Relaxed point defects in AsBiO4 (C2/c)

Each is one defect in a periodic cell, named by the atoms that it adds and removes. Nearby atoms may have rearranged, and its site needn't be the most stable one. Unless it was free, the lattice is the bulk crystal's, which may come from another functional.

One interstitial As atom (As13Bi12O48, charge +5), loosely relaxed in r2SCAN:
73
Lattice="4.358 -7.053 5.0568 4.358 7.053 5.0568 -2.7337 0 10.1203" pbc="T T T"
As 2.121 -1.14 2.546
O 1.188 0.196 3.41
O 2.359 -2.124 4.136
O 2.42 2.475 4.166
As 1.464 1.093 5.034
O 3.163 -4.104 5.296
O 3.104 0.438 5.268
O 3.121 5.195 5.312
O 0.58 -0.239 5.957
Bi 4.008 -5.837 6.305
Bi 3.913 -1.26 6.341
Bi 4.092 3.46 6.296
O 1.769 2.08 6.599
O 1.698 -2.587 6.682
O 4.9 0.499 7.323
As 0.889 3.442 7.296
O 4.849 5.237 7.323
O 4.929 -4.187 7.403
As 0.825 -1.202 7.579
As 6.517 1.185 7.599
O 2.417 4.171 7.773
O 2.494 -5.257 7.855
As 6.451 -3.456 7.888
O 2.443 -0.518 7.854
O -0.117 0.193 8.458
O 5.646 2.568 8.497
O 5.572 -2.094 8.578
Bi 3.428 1.241 8.836
Bi 3.245 -3.479 8.882
Bi 3.337 5.82 8.873
O 1.114 2.504 9.071
O 1.025 -2.15 9.214
O 6.763 0.222 9.223
O 4.221 -5.215 9.863
O 4.239 -0.455 9.911
O 4.182 4.086 9.883
As 5.878 -1.11 10.146
As 0.15 0.892 10.054
As 0.128 3.517 10.12
As 5.852 3.518 10.117
O 1.796 0.445 10.34
O 1.751 -4.19 10.426
O 1.457 4.853 10.424
O 4.922 -2.493 11.013
O -0.856 -0.197 10.991
O 4.985 2.107 11.042
Bi 2.77 -5.935 11.412
Bi 2.699 -1.216 11.354
O 0.478 2.33 11.467
Bi 3.008 3.33 11.677
O 0.281 -2.56 11.772
O 6.155 -0.216 11.77
O 3.583 -4.157 12.306
O 3.521 5.263 12.352
O 3.586 0.448 12.452
As 5.221 1.121 12.632
O 1.023 -0.466 12.845
O 1.088 -5.283 12.946
O 1.024 4.136 12.989
O 4.328 2.542 13.525
Bi 1.607 -3.351 13.621
O 4.138 -2.355 13.823
Bi 1.91 1.198 13.944
Bi 1.841 5.915 13.886
O 5.466 0.179 14.309
O 3.15 -4.872 14.873
O 2.856 4.169 14.871
O 2.814 -0.468 14.954
As 4.46 -0.908 15.247
As 4.482 3.518 15.178
O 3.584 2.131 16.084
O 3.497 -2.521 16.222
O 4.726 -0.214 16.843

One interstitial As atom (As13Bi12O48, charge +3), loosely relaxed in r2SCAN:
73
Lattice="4.358 -7.053 5.0568 4.358 7.053 5.0568 -2.7337 0 10.1203" pbc="T T T"
As 2.159 -1.087 2.529
O 1.304 0.277 3.425
As 2.495 3.983 3.514
O 2.355 -2.126 4.108
O 2.535 2.53 4.44
O 2.971 4.975 5.061
O 3.074 -4.181 5.194
As 1.48 1.104 5.152
O 3.126 0.459 5.331
O 0.582 -0.268 5.964
Bi 3.683 -6.007 6.119
Bi 3.985 -1.255 6.257
Bi 4.216 3.393 6.518
O 1.72 -2.606 6.633
O 1.673 2.056 6.76
O 4.648 -4.338 7.197
O 4.864 5.327 7.238
O 4.89 0.469 7.305
As 0.877 -1.259 7.533
O 2.404 -5.247 7.789
O 2.478 -0.58 7.824
O 2.45 4.21 7.775
O 5.61 2.575 8.418
O -0.103 0.222 8.457
O 5.459 -1.998 8.575
Bi 3.289 1.224 8.783
Bi 3.268 5.958 8.803
Bi 3.26 -3.513 8.855
O 1.054 -2.181 9.2
O 1.083 2.554 9.206
O 6.683 0.225 9.256
O 4.179 4.207 9.797
O 4.242 -5.228 9.863
O 4.146 -0.415 9.941
As 0.251 1.076 10.008
As 5.803 3.535 10.047
As 0.164 -3.556 10.147
As 5.722 -1.096 10.185
O 1.829 0.396 10.251
O 1.735 5.209 10.331
O 1.787 -4.233 10.394
O -0.706 -0.246 10.938
O 4.89 -2.573 10.99
O 4.914 2.157 10.995
Bi 2.711 3.491 11.341
Bi 2.697 -5.978 11.393
Bi 2.683 -1.245 11.404
O 0.515 1.974 11.622
O 6.077 -0.241 11.736
O 0.357 -2.6 11.775
O 3.517 -4.227 12.417
O 3.495 0.553 12.372
O 3.566 5.227 12.405
As 5.163 -3.537 12.627
As 5.094 1.235 12.662
O 1.085 -0.499 12.891
O 1.106 -5.341 12.953
O 1.309 4.339 12.983
O 4.293 -2.084 13.443
O 4.249 2.582 13.56
Bi 1.75 -3.408 13.673
Bi 1.99 1.227 13.939
Bi 2.286 5.991 14.074
O 5.39 0.241 14.227
O 2.847 -0.484 14.867
As 4.494 -1.129 15.048
O 2.89 4.157 14.991
O 3.005 -4.991 15.135
O 3.451 -2.543 15.78
O 3.609 2.105 16.084
As 3.477 -4.01 16.685
O 4.677 -0.284 16.764
As 3.811 1.07 17.665

One interstitial As atom (As13Bi12O48, charge +4, atomic moments summing to 0.9 μB), loosely relaxed in r2SCAN:
73
Lattice="4.358 -7.053 5.0568 4.358 7.053 5.0568 -2.7337 0 10.1203" pbc="T T T"
As 2.113 -1.162 2.553
O 1.182 0.186 3.405
O 2.392 -2.117 4.147
O 2.386 2.486 4.145
As 1.432 1.092 5.032
As 1.525 -3.52 5.071
O 3.195 -4.09 5.291
O 3.083 0.465 5.252
O 3.12 5.204 5.325
O 0.561 -0.241 5.964
Bi 4.034 -5.832 6.312
Bi 3.904 -1.22 6.337
Bi 4.079 3.439 6.278
O 1.738 2.085 6.583
O 1.727 -2.569 6.689
O 4.88 0.541 7.336
As 0.832 3.438 7.319
O 4.843 5.202 7.338
O 4.898 -4.188 7.427
As 0.817 -1.204 7.589
As 6.504 1.227 7.641
O 2.508 -5.206 7.814
As 6.441 -3.444 7.84
O 2.432 -0.49 7.844
O 2.436 4.093 7.761
O -0.137 0.165 8.466
O 5.648 2.597 8.509
O 5.579 -2.076 8.559
Bi 3.245 -3.468 8.894
Bi 3.414 1.241 8.867
Bi 3.277 5.756 8.86
O 1.1 2.385 9.074
O 1.037 -2.143 9.218
O 6.746 0.245 9.262
O 4.185 -5.244 9.837
O 4.226 -0.475 9.918
O 4.22 4.094 9.903
As 0.14 0.903 10.053
As 0.241 3.556 10.123
As 5.876 -1.108 10.157
O 1.785 0.399 10.335
O 1.756 -4.179 10.441
O 1.651 4.633 10.412
O 4.918 -2.515 11
O -0.865 -0.207 10.996
O 5.024 2.098 11.022
Bi 2.746 -5.98 11.373
Bi 2.7 -1.213 11.389
O 0.483 2.303 11.476
Bi 2.996 3.33 11.662
O 0.298 -2.554 11.78
O 6.128 -0.234 11.806
O 3.551 -4.251 12.271
O 3.517 5.254 12.359
O 3.59 0.478 12.458
As 5.232 1.171 12.631
O 1.007 -0.45 12.837
O 1.093 -5.276 12.965
O 1.026 4.134 12.989
O 4.348 2.576 13.543
Bi 1.693 -3.385 13.64
O 4.28 -2.513 13.677
Bi 1.835 1.26 13.877
Bi 1.855 5.907 13.895
O 5.478 0.345 14.318
O 3.15 -4.885 14.899
O 2.738 -0.398 14.918
O 2.864 4.193 14.885
As 4.488 3.52 15.18
As 4.4 -0.724 15.251
O 3.585 2.151 16.1
O 3.505 -2.579 16.222
O 4.657 -0.166 16.9

O in place of one Bi atom (As12Bi11O49, charge +1), loosely relaxed in r2SCAN:
72
Lattice="4.358 -7.053 5.0568 4.358 7.053 5.0568 -2.7337 0 10.1203" pbc="T T T"
O 1.285 0.116 3.47
O 2.386 2.534 4.083
O 2.463 -2.257 4.212
As 1.498 1.119 5.037
O 3.149 0.516 5.322
O 3.109 5.171 5.336
O 3.295 -4.385 5.363
O 0.607 -0.209 5.999
Bi 4.02 -1.249 6.316
Bi 4.018 3.422 6.318
O 3.874 -5.046 6.365
O 1.749 2.147 6.639
O 1.728 -2.604 6.671
O 4.551 -4.197 7.143
O 4.897 0.519 7.319
O 4.927 5.167 7.304
As 0.823 -1.164 7.597
As 0.849 3.492 7.555
O 2.457 4.201 7.814
O 2.478 -0.549 7.867
O 2.372 -5.278 7.963
O 5.56 -2.294 8.4
O -0.032 0.192 8.52
O 5.645 2.536 8.566
Bi 3.277 6.104 8.568
Bi 3.345 1.227 8.87
Bi 3.247 -3.519 8.96
O 1.089 -2.215 9.209
O 6.758 0.1 9.157
O 1.09 2.546 9.182
O 4.209 -5.284 9.834
O 4.217 -0.554 9.827
O 4.155 4.311 9.813
As 0.155 1.184 10.125
As 5.712 3.632 10.088
As 5.857 -1.146 10.181
O 1.787 5.286 10.317
O 1.75 -4.272 10.42
O 1.786 0.534 10.417
O 4.926 -2.571 11.007
O -0.721 -0.253 11.007
O 4.961 2.178 11.015
Bi 2.655 -6.078 11.402
Bi 2.618 -1.243 11.39
Bi 2.652 3.614 11.381
O 0.396 -2.566 11.742
O 6.036 -0.229 11.755
O 0.348 2.177 11.768
O 3.561 -4.257 12.343
O 3.506 0.53 12.343
O 3.53 5.279 12.447
As -0.547 -1.17 12.604
As 5.131 1.18 12.635
As -0.385 3.626 12.674
O 1.105 -5.272 12.929
O 1.089 -0.538 12.928
O 1.158 4.318 12.957
O 4.223 -2.206 13.55
O 4.206 2.537 13.588
Bi 2.156 -3.551 13.893
Bi 1.975 1.234 13.895
O 5.351 0.18 14.213
Bi 2.059 6.122 14.231
O 2.911 -5.291 14.87
O 2.845 -0.538 14.892
O 2.855 4.198 14.945
As 4.49 -1.162 15.171
As 4.471 3.5 15.201
O 3.605 -2.6 16.076
O 3.561 2.158 16.128
O 4.713 -0.196 16.749
As 3.819 1.128 17.722

O in place of one Bi atom (As12Bi11O49, charge -1), loosely relaxed in r2SCAN:
72
Lattice="4.358 -7.053 5.0568 4.358 7.053 5.0568 -2.7337 0 10.1203" pbc="T T T"
O 1.304 0.099 3.486
O 2.458 -2.24 4.187
O 2.423 2.525 4.178
As 1.505 1.116 5.058
O 3.159 0.491 5.329
O 3.14 5.255 5.394
O 3.064 -4.189 5.551
O 0.585 -0.193 5.991
O 3.022 -5.411 6.25
Bi 4.016 -1.231 6.32
Bi 3.992 3.423 6.258
O 1.645 -2.541 6.68
O 1.716 2.123 6.676
O 4.999 -4.136 7.289
O 4.9 0.521 7.316
O 4.949 5.127 7.312
O 2.506 -5.185 7.61
As 0.803 -1.164 7.608
As 6.543 1.185 7.599
As 0.824 3.508 7.57
O 2.465 -0.516 7.845
O 2.457 4.183 7.816
O 5.638 -2.13 8.549
O -0.056 0.22 8.525
O 5.609 2.543 8.526
Bi 3.349 6.054 8.602
Bi 3.669 -3.451 8.848
Bi 3.325 1.244 8.872
O 1.041 -2.133 9.225
O 6.769 0.176 9.161
O 1.039 2.576 9.211
O 4.22 -5.278 9.814
O 4.199 -0.509 9.847
O 4.17 4.295 9.811
As 0.157 -3.532 10.105
As 5.864 -1.127 10.115
As 5.745 3.591 10.103
As 0.137 1.163 10.166
O 1.784 -4.241 10.287
O 1.809 5.343 10.298
O 1.783 0.506 10.383
O 4.942 -2.606 10.984
O -0.699 -0.302 11.019
O 4.849 2.163 10.992
Bi 2.576 -1.3 11.338
Bi 2.566 -5.959 11.371
Bi 2.59 3.637 11.401
O 0.408 -2.588 11.741
O 5.936 -0.289 11.771
O 0.424 2.147 11.756
O 3.517 -4.196 12.388
O 3.453 0.493 12.359
O 3.484 5.306 12.447
As -0.53 -1.211 12.637
As 5.07 1.153 12.573
As -0.507 3.535 12.649
O 1.089 -5.198 12.947
O 1.104 -0.553 12.928
O 1.066 4.271 12.961
O 4.25 -2.15 13.54
O 4.248 2.565 13.513
Bi 1.951 1.247 13.865
Bi 2.185 -3.584 14.084
O 5.399 0.283 14.185
Bi 2.074 6.135 14.21
O 2.858 -0.484 14.898
O 2.863 4.188 14.911
O 2.864 -5.345 14.958
As 4.499 -1.129 15.149
O 3.654 -2.521 16.055
O 3.576 2.17 16.098
O 4.737 -0.136 16.732

O in place of one Bi atom (As12Bi11O49, charge -3), loosely relaxed in r2SCAN:
72
Lattice="4.358 -7.053 5.0568 4.358 7.053 5.0568 -2.7337 0 10.1203" pbc="T T T"
As 2.2 3.523 2.562
O 1.283 0.105 3.5
O 2.476 -2.234 4.186
O 2.425 2.499 4.193
As 1.506 1.126 5.067
O 3.142 0.459 5.301
O 3.233 -4.31 5.365
O 3.099 5.334 5.38
O 3.388 -5.66 5.785
O 0.59 -0.182 6.003
Bi 4.064 3.53 6.112
Bi 3.966 -1.237 6.329
O 1.729 -2.593 6.682
O 1.745 2.114 6.686
O 5.032 -4.238 7.27
O 4.827 0.551 7.252
O 4.928 5.196 7.285
As 6.482 1.162 7.534
As 0.846 3.492 7.561
As 0.781 -1.112 7.655
O 2.456 -0.49 7.841
O 2.477 4.178 7.788
O 2.392 -5.393 7.995
O 5.626 2.529 8.487
Bi 3.397 -3.659 8.608
O 5.563 -2.197 8.555
O -0.005 0.287 8.551
Bi 3.301 6.005 8.64
Bi 3.334 1.311 8.857
O 6.591 0.098 9.043
O 1.077 -2.126 9.216
O 1.14 2.578 9.207
O 4.236 -5.244 9.848
O 4.159 -0.526 9.835
O 4.225 4.234 9.833
As 0.125 -3.49 10.092
As 5.779 -1.213 10.109
As 5.815 3.526 10.116
As 0.238 1.219 10.17
O 1.781 5.263 10.347
O 1.743 -4.171 10.418
O 1.845 0.499 10.385
O 4.915 -2.619 11.009
O 4.952 2.11 11.006
O -0.71 -0.178 11.059
Bi 2.595 -5.974 11.315
Bi 2.643 -1.31 11.325
Bi 2.642 3.695 11.578
O 0.477 2.149 11.742
O 0.369 -2.544 11.753
O 5.917 -0.327 11.77
O 3.55 -4.25 12.385
O 3.5 0.491 12.373
O 3.504 5.404 12.448
As -0.536 -1.171 12.641
As 5.166 1.139 12.606
O 1.106 -0.53 12.908
O 1.094 -5.31 13.003
O 1.006 4.251 12.992
O 4.256 -2.202 13.543
O 4.239 2.552 13.544
Bi 1.997 1.206 13.872
Bi 2.138 -3.48 14.001
O 5.314 0.17 14.264
Bi 1.741 6.968 14.6
O 3.008 -5.181 14.905
O 2.812 -0.549 14.889
O 2.901 4.253 14.876
As 4.475 -1.173 15.176
O 3.598 -2.542 16.046
O 3.569 2.167 16.104
O 4.677 -0.161 16.734

O in place of one Bi atom (As12Bi11O49, charge -5), loosely relaxed in r2SCAN:
72
Lattice="4.358 -7.053 5.0568 4.358 7.053 5.0568 -2.7337 0 10.1203" pbc="T T T"
O 1.361 0.148 3.46
O 2.486 -2.142 4.144
O 2.387 2.51 4.165
As 1.488 -3.513 5.061
As 1.504 1.139 5.06
O 3.162 0.513 5.324
O 3.022 5.111 5.323
O 3.043 -4.18 5.415
O 0.62 -0.162 6.002
O 4.018 -6.727 6.325
Bi 4.017 -1.213 6.322
Bi 4.018 3.446 6.319
O 1.723 2.147 6.65
O 1.71 -2.527 6.738
O 4.993 -4.174 7.227
O 4.872 0.515 7.32
O 5.014 5.11 7.323
As 0.822 -1.136 7.635
As 6.531 1.141 7.584
O 2.353 -5.334 7.834
O 2.435 4.224 7.802
O 2.486 -0.477 7.852
Bi 3.395 6.554 8.082
O 5.551 -2.138 8.499
O 0.041 0.273 8.523
O 5.646 2.513 8.48
Bi 3.348 -3.629 8.604
Bi 3.355 1.294 8.913
O 1.076 -2.139 9.248
O 6.676 0.148 9.185
O 1.096 2.596 9.224
O 4.2 -5.296 9.777
O 4.154 -0.519 9.837
O 4.292 4.221 9.814
As 0.125 -3.517 10.134
As 5.78 -1.217 10.09
As 0.233 1.189 10.162
O 1.769 5.381 10.325
O 1.751 -4.243 10.364
O 1.868 0.516 10.384
O 4.863 -2.612 10.97
O -0.508 -0.337 11.001
O 4.869 2.113 11.024
Bi 2.646 -6.023 11.382
Bi 2.65 -1.331 11.381
Bi 2.65 3.779 11.38
O 0.432 2.11 11.742
O 0.442 -2.612 11.791
O 5.807 -0.339 11.765
O 3.549 -4.239 12.399
O 3.434 0.518 12.381
O 3.535 5.376 12.44
As 5.178 -3.517 12.627
As 5.071 1.189 12.601
As -0.541 3.543 12.645
As -0.478 -1.218 12.675
O 1.15 -0.523 12.928
O 1.103 -5.294 12.987
O 1.014 4.217 12.95
O 4.228 -2.138 13.515
O 4.202 2.596 13.542
Bi 1.949 1.294 13.851
Bi 1.958 -3.628 14.162
O 5.267 0.274 14.24
Bi 1.906 6.559 14.685
O 2.951 -5.339 14.923
O 2.819 -0.475 14.911
O 2.87 4.231 14.962
As 4.481 -1.135 15.126
O 3.597 -2.524 16.027
O 3.578 2.151 16.116
O 4.683 -0.159 16.759

O in place of one Bi atom (As12Bi11O49, charge -2, atomic moments summing to 0.9 μB), loosely relaxed in r2SCAN:
72
Lattice="4.358 -7.053 5.0568 4.358 7.053 5.0568 -2.7337 0 10.1203" pbc="T T T"
As 2.191 3.536 2.57
O 1.291 0.133 3.483
O 2.438 -2.195 4.173
O 2.425 2.525 4.181
As 1.507 1.125 5.061
O 3.158 0.496 5.326
O 3.119 -4.199 5.394
O 3.14 5.227 5.381
O 3.109 -5.49 5.731
O 0.594 -0.189 6.008
Bi 4.03 -1.21 6.336
Bi 4.016 3.432 6.294
O 1.685 -2.547 6.684
O 1.746 2.135 6.683
O 4.992 -4.172 7.259
O 4.891 0.532 7.316
O 4.923 5.176 7.307
As 0.809 -1.146 7.617
As 6.546 1.173 7.596
As 0.843 3.512 7.565
O 2.468 4.197 7.826
O 2.416 -5.322 7.912
O 2.471 -0.506 7.861
O 5.606 -2.156 8.55
O -0.042 0.22 8.534
O 5.611 2.532 8.531
Bi 3.281 6.123 8.551
Bi 3.42 -3.611 8.68
Bi 3.329 1.255 8.894
O 6.758 0.102 9.109
O 1.043 -2.136 9.227
O 1.08 2.573 9.212
O 4.173 4.304 9.817
O 4.235 -5.249 9.851
O 4.21 -0.5 9.866
As 0.139 -3.519 10.124
As 5.851 -1.18 10.121
As 5.742 3.615 10.096
As 0.156 1.182 10.179
O 1.798 5.317 10.319
O 1.763 -4.194 10.39
O 1.799 0.504 10.398
O 4.943 -2.59 11.018
O -0.717 -0.267 11.022
O 4.89 2.184 11.028
Bi 2.636 -1.297 11.349
Bi 2.573 -5.95 11.359
Bi 2.6 3.642 11.406
O 0.377 -2.563 11.749
O 5.982 -0.291 11.772
O 0.428 2.154 11.756
O 3.551 -4.22 12.389
O 3.509 0.508 12.371
O 3.495 5.309 12.459
As -0.54 -1.189 12.649
As 5.157 1.191 12.612
O 1.102 -0.528 12.912
O 1.092 -5.216 12.958
O 1.049 4.272 12.957
O 4.255 -2.168 13.546
O 4.223 2.567 13.571
Bi 1.982 1.241 13.859
Bi 2.205 -3.544 14.045
O 5.341 0.217 14.247
Bi 2.058 6.152 14.229
O 2.912 -5.298 14.915
O 2.836 -0.498 14.903
O 2.848 4.208 14.931
As 4.491 -1.137 15.163
O 3.628 -2.517 16.056
O 3.566 2.175 16.116
O 4.72 -0.146 16.745

O in place of one Bi atom (As12Bi11O49, charge -4, atomic moments summing to 0.8 μB), loosely relaxed in r2SCAN:
72
Lattice="4.358 -7.053 5.0568 4.358 7.053 5.0568 -2.7337 0 10.1203" pbc="T T T"
O 1.315 0.141 3.457
O 2.474 -2.14 4.138
O 2.397 2.514 4.157
As 1.482 -3.505 5.063
As 1.499 1.15 5.057
O 3.157 0.516 5.312
O 3.057 5.111 5.327
O 3.035 -4.176 5.423
O 0.61 -0.153 6.005
O 4.021 -6.75 6.323
Bi 4.017 -1.197 6.322
Bi 4.016 3.413 6.32
O 1.7 -2.518 6.734
O 1.728 2.158 6.655
O 5 -4.169 7.218
O 4.878 0.518 7.333
O 4.978 5.109 7.321
As 0.816 -1.134 7.63
As 6.536 1.153 7.587
O 2.386 -5.351 7.841
O 2.45 4.223 7.811
O 2.479 -0.473 7.86
Bi 3.349 6.394 8.216
O 5.564 -2.136 8.506
O 0.004 0.258 8.533
O 5.636 2.516 8.486
Bi 3.356 -3.631 8.581
Bi 3.35 1.276 8.932
O 1.055 -2.125 9.249
O 6.722 0.141 9.188
O 1.088 2.593 9.22
O 4.206 -5.271 9.789
O 4.281 4.245 9.817
O 4.178 -0.511 9.864
As 0.126 -3.512 10.128
As 5.806 -1.219 10.088
As 0.203 1.201 10.159
O 1.787 5.378 10.312
O 1.755 -4.218 10.36
O 1.826 0.498 10.394
O 4.888 -2.592 10.988
O -0.63 -0.3 11.029
O 4.875 2.131 11.029
Bi 2.646 -5.966 11.381
Bi 2.649 -1.347 11.382
Bi 2.65 3.763 11.38
O 5.928 -0.303 11.739
O 0.426 2.129 11.736
O 0.416 -2.592 11.772
O 3.545 -4.215 12.403
O 3.475 0.501 12.371
O 3.518 5.372 12.453
As 5.176 -3.513 12.634
As 5.1 1.203 12.604
As -0.504 -1.22 12.678
O 1.126 -0.514 12.902
O 1.024 4.241 12.947
O 1.097 -5.268 12.975
O 4.249 -2.123 13.514
O 4.211 2.595 13.544
Bi 1.957 1.277 13.834
Bi 1.951 -3.631 14.186
O 5.302 0.261 14.23
Bi 1.954 6.396 14.548
O 2.918 -5.357 14.913
O 2.827 -0.47 14.904
O 2.854 4.229 14.954
As 4.488 -1.132 15.13
O 3.609 -2.515 16.029
O 3.573 2.162 16.11
O 4.693 -0.151 16.757
As 3.822 -3.504 17.7

O in place of one As atom (As11Bi12O49, charge +1, atomic moments summing to 1.7 μB), loosely relaxed in r2SCAN:
72
Lattice="4.358 -7.053 5.0568 4.358 7.053 5.0568 -2.7337 0 10.1203" pbc="T T T"
As 2.199 -1.227 2.728
O 1.327 0.235 3.412
O 2.443 -2.155 4.225
O 2.364 2.62 4.251
As 1.521 1.19 5.07
O 3.125 -4.203 5.31
O 3.151 0.507 5.349
O 3.15 5.266 5.322
O 0.631 -0.304 5.812
Bi 3.756 -5.988 6.333
Bi 4.086 -1.268 6.347
Bi 4.042 3.531 6.301
O 1.713 -2.618 6.673
O 1.693 2.132 6.692
O 4.897 -4.2 7.325
O 4.945 0.488 7.309
O 4.94 5.25 7.359
As 0.776 -1.247 7.495
As 6.491 -3.487 7.661
O 2.433 -0.589 7.825
O 2.447 4.296 7.809
O 2.403 -5.195 7.879
O -0.139 0.064 8.226
O 5.626 -2.108 8.496
O 5.655 2.552 8.506
Bi 3.222 1.23 8.681
Bi 3.342 -3.486 8.881
Bi 3.402 5.976 8.972
O 1.311 2.828 9.094
O 1.029 -2.167 9.232
O 6.807 0.232 9.223
O 4.251 -0.465 9.818
O 4.194 4.124 9.804
O 4.215 -5.235 9.864
As 0.166 -3.557 10.125
As 5.867 -1.131 10.091
As 5.8 3.437 10.167
O 1.797 -4.189 10.443
O 1.93 0.692 10.387
O 1.761 5.226 10.384
O -0.512 1.004 10.464
O -0.988 -0.226 10.905
O 4.93 -2.538 10.999
O 4.905 2.121 11.059
Bi 2.611 -1.149 11.246
Bi 2.512 3.366 11.272
Bi 2.762 -5.96 11.464
O 6.07 -0.169 11.724
O 0.376 -2.551 11.844
O 0.422 2.274 11.961
O 3.528 5.017 12.31
O 3.49 0.514 12.398
O 3.555 -4.201 12.472
As 5.154 -3.416 12.584
As 5.116 1.173 12.694
O 1.053 -0.45 12.85
O 1.133 -5.223 12.947
O 1.089 4.169 12.94
O 4.225 -2.099 13.524
O 4.241 2.525 13.606
Bi 1.843 -3.354 13.769
Bi 2.107 5.905 13.826
Bi 1.948 1.257 13.951
O 5.386 0.189 14.255
O 2.834 -5.43 14.921
O 2.825 -0.511 14.905
O 2.897 4.228 14.967
As 4.473 -1.17 15.162
O 3.577 -2.538 16.103
O 3.595 2.175 16.122
O 4.741 -0.185 16.794
As 3.83 1.169 17.71

O in place of one As atom (As11Bi12O49, charge +3, atomic moments summing to 1.7 μB), loosely relaxed in r2SCAN:
72
Lattice="4.358 -7.053 5.0568 4.358 7.053 5.0568 -2.7337 0 10.1203" pbc="T T T"
As 2.134 -1.155 2.591
O 1.228 0.196 3.481
O 2.404 -2.156 4.142
O 2.386 2.547 4.111
As 1.536 1.192 5.031
O 3.104 -4.183 5.224
O 3.142 0.472 5.303
O 3.155 5.218 5.29
O 0.602 -0.25 5.967
Bi 3.984 -1.369 6.2
Bi 3.841 -5.906 6.302
Bi 4.073 3.489 6.304
O 1.789 2.144 6.638
O 1.742 -2.633 6.661
O 4.845 -4.148 7.338
O 4.859 0.446 7.273
O 4.871 5.181 7.402
As 6.44 -3.414 7.647
As 0.809 -1.339 7.553
O 2.439 4.383 7.709
O 2.509 -0.674 7.806
O 2.464 -5.219 7.884
O 0.067 0.175 8.163
O 5.588 -2.09 8.522
O 5.464 2.469 8.534
Bi 3.269 1.108 8.63
Bi 3.369 -3.471 8.931
O 1.714 2.835 8.99
Bi 3.341 5.995 8.957
O 1.029 -2.144 9.242
O 6.782 0.215 9.206
O 4.284 -0.408 9.848
O 4.231 -5.218 9.918
O 4.181 4.164 9.855
As 0.164 -3.559 10.147
As 5.884 -1.132 10.114
O 2.054 0.786 10.242
As 5.776 3.445 10.156
O 1.771 5.201 10.431
O 1.8 -4.183 10.47
O -0.235 1.505 10.548
O 4.902 -2.528 10.988
O -1.012 -0.43 11.101
O 4.914 2.135 11.091
Bi 2.583 -1.013 11.219
Bi 2.631 3.344 11.31
Bi 2.707 -5.946 11.436
O 6.129 -0.182 11.731
O 0.253 2.181 11.687
O 0.354 -2.611 11.819
O 3.55 5.039 12.377
O 3.619 -4.276 12.51
O 3.558 0.482 12.463
As 5.172 -3.434 12.551
As 5.175 1.158 12.718
O 1.027 -0.411 12.813
O 1.054 4.103 12.907
O 1.084 -5.25 12.962
Bi 1.73 -3.318 13.623
O 4.274 -2.204 13.591
O 4.291 2.516 13.637
Bi 1.98 5.84 13.828
Bi 2.041 1.229 13.986
O 5.425 0.164 14.284
O 2.852 -0.553 14.899
O 2.88 4.173 14.951
O 3.034 -5.092 15.075
As 4.494 -1.227 15.176
O 3.553 -2.538 16.125
O 3.572 2.126 16.138
O 4.679 -0.238 16.823
As 3.802 1.114 17.698

O in place of one As atom (As11Bi12O49, charge -1, atomic moments summing to 1.8 μB), loosely relaxed in r2SCAN:
72
Lattice="4.358 -7.053 5.0568 4.358 7.053 5.0568 -2.7337 0 10.1203" pbc="T T T"
As 2.162 3.527 2.632
As 2.239 -1.26 2.734
O 1.357 0.221 3.416
O 2.485 -2.185 4.22
O 2.362 2.625 4.303
As 1.538 1.165 5.103
O 3.132 -4.252 5.311
O 3.183 0.511 5.342
O 3.178 5.282 5.316
O 0.68 -0.327 5.808
Bi 4.027 3.51 6.334
Bi 3.784 -5.988 6.397
Bi 4.154 -1.225 6.372
O 1.748 -2.66 6.662
O 1.701 2.09 6.736
O 4.891 -4.184 7.34
O 4.954 0.517 7.323
O 4.97 5.242 7.359
As 0.832 -1.323 7.463
As 6.549 1.202 7.606
O 2.505 4.363 7.741
O 2.428 -0.602 7.804
O 2.411 -5.151 7.903
O -0.169 -0.008 8.177
O 5.642 -2.128 8.506
O 5.668 2.574 8.497
Bi 3.045 1.257 8.738
Bi 3.397 -3.451 8.929
Bi 3.464 5.923 8.992
O 1.173 2.737 9.139
O 1.047 -2.186 9.187
O 6.823 0.229 9.216
O 4.274 -0.496 9.811
O 4.225 4.112 9.828
O 4.237 -5.247 9.864
As 0.143 -3.52 10.116
As 5.865 -1.14 10.131
As 5.809 3.401 10.157
O 1.789 -4.168 10.424
O 1.88 0.615 10.361
O -0.565 0.974 10.351
O 1.748 5.249 10.38
O -0.994 -0.222 10.848
O 4.985 -2.564 11.029
O 4.928 2.091 11.052
Bi 2.185 3.255 11.138
Bi 2.612 -1.095 11.249
Bi 2.661 -5.916 11.411
O 6.086 -0.149 11.747
O 0.383 -2.505 11.777
O 0.357 2.224 12.004
O 3.547 5.122 12.287
O 3.565 -4.176 12.45
O 3.522 0.514 12.457
As 5.215 -3.423 12.686
As 5.124 1.217 12.699
O 1.116 -5.165 12.911
O 1.075 -0.453 12.874
O 1.071 4.251 12.924
O 4.254 -2.072 13.543
O 4.238 2.555 13.607
Bi 1.997 5.94 13.841
Bi 2.015 -3.42 13.891
Bi 1.935 1.296 13.912
O 5.41 0.241 14.282
O 2.687 -5.496 14.826
O 2.842 -0.478 14.91
O 2.871 4.242 14.943
As 4.486 -1.122 15.153
O 3.598 -2.537 16.074
O 3.597 2.198 16.116
O 4.739 -0.155 16.787
